Relaxed crystal structures

NaNd2OsO6 (P21/c), relaxed in r2SCAN:
{"group": "P2_1/c", "cell": {"a": 5.52, "b": 5.937, "c": 9.6, "beta": 124.07}, "sites": [["Na", "2a", 0, 0, 0], ["Nd", "4e", 0.2259, 0.0716, 0.7471], ["Os", "2d", 0.5, 0, 0.5], ["O", "4e", 0.1564, 0.1742, 0.4486], ["O", "4e", 0.2679, 0.7189, 0.433], ["O", "4e", 0.3863, 0.0481, 0.2684]]}

NaFe(SeO3)2 (P21/c), relaxed in r2SCAN:
{"group": "P2_1/n", "cell": {"a": 5.127, "b": 6.115, "c": 7.993, "beta": 89.08}, "sites": [["Na", "2c", 0, 0.5, 0], ["Fe", "2b", 0.5, 0, 0], ["Se", "4e", 0.9813, 0.0279, 0.2477], ["O", "4e", 0.3042, 0.088, 0.2142], ["O", "4e", 0.8281, 0.1522, 0.0824], ["O", "4e", 0.8952, 0.2057, 0.4058]]}

NaFe(TeO3)2 (P21/c), relaxed in r2SCAN:
{"group": "P2_1/n", "cell": {"a": 5.388, "b": 6.178, "c": 7.958, "beta": 88.71}, "sites": [["Na", "2c", 0, 0.5, 0], ["Fe", "2b", 0.5, 0, 0], ["Te", "4e", 0.9844, -0.0009, 0.2469], ["O", "4e", 0.3228, 0.0753, 0.2201], ["O", "4e", 0.8268, 0.1501, 0.0689], ["O", "4e", 0.8895, 0.206, 0.4145]]}

NaLiCr2F6 (Pc), relaxed in r2SCAN:
{"group": "Pc", "cell": {"a": 7.456, "b": 5.41, "c": 6.128, "beta": 85.72}, "sites": [["Na", "2a", 0.31, 0.2468, 0.62], ["Li", "2a", 0.813, 0.2552, 0.5961], ["Cr", "2a", 0.0042, 0.2423, 0.0408], ["Cr", "2a", 0.519, 0.251, 0.0268], ["F", "2a", 0.9303, 0.462, 0.3829], ["F", "2a", 0.046, 0.0769, 0.6801], ["F", "2a", 0.5885, 0.5662, 0.1617], ["F", "2a", 0.4383, 0.9735, 0.8503], ["F", "2a", 0.2619, 0.3686, 0.0178], ["F", "2a", 0.76, 0.0947, 0.02]]}

NaLiMn2F6 (Pc), relaxed in r2SCAN:
{"group": "Pc", "cell": {"a": 7.86, "b": 5.375, "c": 5.707, "beta": 85.62}, "sites": [["Na", "2a", 0.31, 0.2471, 0.62], ["Li", "2a", 0.8145, 0.2398, 0.6232], ["Mn", "2a", 0.0127, 0.2508, 0.0571], ["Mn", "2a", 0.5338, 0.2513, 0.0367], ["F", "2a", 0.9214, 0.4384, 0.3651], ["F", "2a", 0.0521, 0.098, 0.7041], ["F", "2a", 0.5894, 0.5919, 0.1917], ["F", "2a", 0.4437, 0.9513, 0.8268], ["F", "2a", 0.268, 0.3659, 0.012], ["F", "2a", 0.7718, 0.0871, -0.0031]]}

NaLiMn2Cl6 (Pmn21), relaxed in r2SCAN:
{"group": "Pmn2_1", "cell": {"a": 10.928, "b": 6.167, "c": 6.582}, "sites": [["Na", "2a", 0, 0.2565, 0], ["Li", "2a", 0, 0.8301, 0.6453], ["Mn", "4b", 0.3156, 0.7358, -0.0174], ["Cl", "2a", 0, 0.0367, 0.3481], ["Cl", "2a", 0, 0.4609, 0.6443], ["Cl", "4b", 0.1715, 0.9901, 0.8022], ["Cl", "4b", 0.1733, 0.513, 0.1812]]}

NaLiMn2Cl6 (P21212), relaxed in r2SCAN:
{"group": "P2_12_12", "cell": {"a": 5.999, "b": 6.336, "c": 10.925}, "sites": [["Na", "2a", 0, 0, 0.7496], ["Li", "2b", 0, 0.5, 0.2497], ["Mn", "2a", 0, 0, 0.0837], ["Mn", "2b", 0, 0.5, 0.5834], ["Cl", "4c", 0.7439, 0.3413, 0.7483], ["Cl", "4c", 0.7348, 0.8333, 0.9213], ["Cl", "4c", 0.7339, 0.8256, 0.5812]]}

NaLiFe2Cl6 (Pmn21), relaxed in r2SCAN:
{"group": "Pmn2_1", "cell": {"a": 10.64, "b": 6.13, "c": 6.526}, "sites": [["Na", "2a", 0, 0.2584, 0], ["Li", "2a", 0, 0.8286, 0.6461], ["Fe", "4b", 0.3141, 0.7355, 0.9882], ["Cl", "2a", 0, 0.0448, 0.3521], ["Cl", "2a", 0, 0.4594, 0.6426], ["Cl", "4b", 0.1752, 0.986, 0.8065], ["Cl", "4b", 0.176, 0.5189, 0.1846]]}

NaLiFe2F6 (Pc), relaxed in r2SCAN:
{"group": "Pc", "cell": {"a": 7.736, "b": 5.339, "c": 5.636, "beta": 85.71}, "sites": [["Na", "2a", 0.31, 0.2464, 0.62], ["Li", "2a", 0.8276, 0.2391, 0.6373], ["Fe", "2a", 0.015, 0.2535, 0.064], ["Fe", "2a", 0.5347, 0.252, 0.0394], ["F", "2a", 0.9256, 0.4345, 0.3784], ["F", "2a", 0.0564, 0.0907, 0.7198], ["F", "2a", 0.5875, 0.5902, 0.2195], ["F", "2a", 0.4551, 0.9424, 0.8218], ["F", "2a", 0.2642, 0.3607, 0.0241], ["F", "2a", 0.7785, 0.0992, 0.0207]]}

NaLiNi2F6 (Pc), relaxed in r2SCAN:
{"group": "Pc", "cell": {"a": 7.607, "b": 5.222, "c": 5.471, "beta": 86.47}, "sites": [["Na", "2a", 0.305, 0.2463, 0.61], ["Li", "2a", 0.8119, 0.238, 0.6313], ["Ni", "2a", 0.0129, 0.2507, 0.0581], ["Ni", "2a", 0.5288, 0.2506, 0.0337], ["F", "2a", 0.9449, 0.4349, 0.3726], ["F", "2a", 0.054, 0.0753, 0.7325], ["F", "2a", 0.5874, 0.5719, 0.2117], ["F", "2a", 0.4622, 0.9543, 0.8272], ["F", "2a", 0.2693, 0.3485, 0.0337], ["F", "2a", 0.771, 0.1146, 0.0207]]}

NaLiCu2F6 (Pc), relaxed in r2SCAN:
{"group": "Pc", "cell": {"a": 7.402, "b": 5.252, "c": 5.817, "beta": 87.1}, "sites": [["Na", "2a", 0.31, 0.2459, 0.62], ["Li", "2a", 0.8163, 0.247, 0.6251], ["Cu", "2a", 0.0122, 0.2488, 0.0591], ["Cu", "2a", 0.5278, 0.2501, 0.0364], ["F", "2a", 0.9462, 0.4556, 0.398], ["F", "2a", 0.0533, 0.06, 0.7084], ["F", "2a", 0.5906, 0.5572, 0.1821], ["F", "2a", 0.4587, 0.9734, 0.8518], ["F", "2a", 0.2692, 0.3516, 0.0361], ["F", "2a", 0.7697, 0.1103, 0.0214]]}
